Relaxed surfaces of C2Si3N6 (R-3c)

Miller indices refer to the conventional cell with roughly a = 6.9 Å, c = 13.7 Å. A slab's termination, or an adsorbate's site, needn't be the most stable one. Unless it was free, the lattice is the bulk crystal's, which may come from another functional.

A (10-14) slab (16 C, 48 N and 24 Si atoms), relaxed in r2SCAN:
88
Lattice="7.1357 0 0 0 9.3614 0 0 0 25.0062" pbc="T T F"
N 1.659 0.921 7.392
N 5.477 5.602 7.392
N 6.443 0.31 7.55
N 0.693 4.991 7.55
C 0.264 1.088 7.799
N 3.382 3.721 7.806
C 6.872 5.769 7.799
N 3.753 8.402 7.806
Si 2.667 2.192 8.187
Si 4.997 4.165 8.159
Si 4.469 6.873 8.187
Si 2.138 8.846 8.159
N 5.973 2.902 8.462
N 1.163 7.583 8.462
C 0.08 2.262 8.743
Si 1.979 4.497 8.669
C 7.056 6.943 8.743
Si 5.157 9.178 8.669
N 1.285 2.93 8.79
N 5.851 7.611 8.79
N 3.911 1.429 9.259
N 3.225 6.11 9.259
N 6.885 1.757 10.087
Si 5.26 2.479 10.088
N 4.989 4.571 10.077
N 0.251 6.438 10.087
Si 1.876 7.159 10.088
N 2.147 9.252 10.077
C 3.51 0.496 10.356
N 2.529 4.285 10.389
C 3.625 5.177 10.356
N 4.607 8.966 10.389
Si 0.954 1.017 11.076
Si 6.182 5.698 11.076
C 3.515 1.218 11.659
N 4.624 2.126 11.701
C 3.621 5.899 11.659
N 2.512 6.806 11.701
N 2.273 1.893 11.821
N 4.862 6.574 11.821
Si 2.258 3.644 12.007
Si 4.877 8.324 12.007
N 6.948 0.683 12.327
N 0.188 5.364 12.327
N 3.756 0.205 12.679
N 3.38 4.886 12.679
Si 5.826 1.925 12.999
Si 1.309 6.606 12.999
N 5.841 3.676 13.185
N 1.295 8.356 13.185
N 1.056 3.443 13.305
C 7.083 4.351 13.347
N 6.08 8.124 13.305
C 0.053 9.032 13.347
Si 4.521 4.552 13.931
Si 2.614 9.232 13.931
N 6.096 1.284 14.618
N 1.039 5.964 14.618
C 0.058 0.393 14.65
C 7.078 5.073 14.65
N 1.421 0.998 14.929
Si 1.692 3.09 14.918
N 3.317 3.812 14.919
N 5.715 5.679 14.929
Si 5.444 7.771 14.918
N 3.819 8.493 14.919
N 0.343 4.14 15.747
N 6.793 8.821 15.747
N 4.853 2.639 16.216
N 2.283 7.32 16.216
Si 5.547 1.072 16.337
C 3.648 3.307 16.263
Si 1.589 5.752 16.337
C 3.488 7.988 16.263
N 2.405 2.667 16.544
N 4.73 7.348 16.544
Si 1.429 1.404 16.847
Si 6.235 3.377 16.819
Si 5.706 6.085 16.847
Si 0.901 8.058 16.819
N 6.95 1.848 17.2
C 3.832 4.481 17.207
N 0.185 6.529 17.2
C 3.304 9.161 17.207
N 4.261 0.578 17.456
N 2.875 5.259 17.456
N 5.227 4.648 17.614
N 1.909 9.329 17.614
